Relaxed structures from a DFT study of gaseous RuCl3(OH); name: trichloro(hydroxo)ruthenium

They can include metastable forms and fragments. An ion may have rearranged or come apart. Learned potentials proposed many of the starting structures.

The neutral form of RuCl3(OH) (3 Cl, 1 H, 1 O and 1 Ru atoms, singlet), relaxed in ωB97X-D3(BJ):
6
pbc="F F F"
Ru -0.173 0.375 -0.236
Cl -0.778 -1.709 0.21
Cl -1.816 1.423 0.709
Cl -0.099 0.256 -2.397
O 1.387 0.272 0.665
H 1.48 -0.617 1.049

The cation of RuCl3(OH) (3 Cl, 1 H, 1 O and 1 Ru atoms, charge +1, doublet), relaxed in ωB97X-D3(BJ):
6
pbc="F F F"
Ru -0.258 0.253 -0.242
Cl -0.766 -1.797 0.106
Cl -1.833 1.307 0.69
Cl 0.037 0.333 -2.333
O 1.273 0.366 0.669
H 1.548 -0.463 1.11

The anion of RuCl3(OH) (3 Cl, 1 H, 1 O and 1 Ru atoms, charge -1, quartet), relaxed in ωB97X-D3(BJ):
6
pbc="F F F"
Ru -0.271 0.21 -0.145
Cl -0.624 -1.122 1.723
Cl -2.453 0.935 -0.083
Cl 0.209 1.473 -1.983
O 1.517 -0.44 -0.123
H 1.623 -1.056 0.61
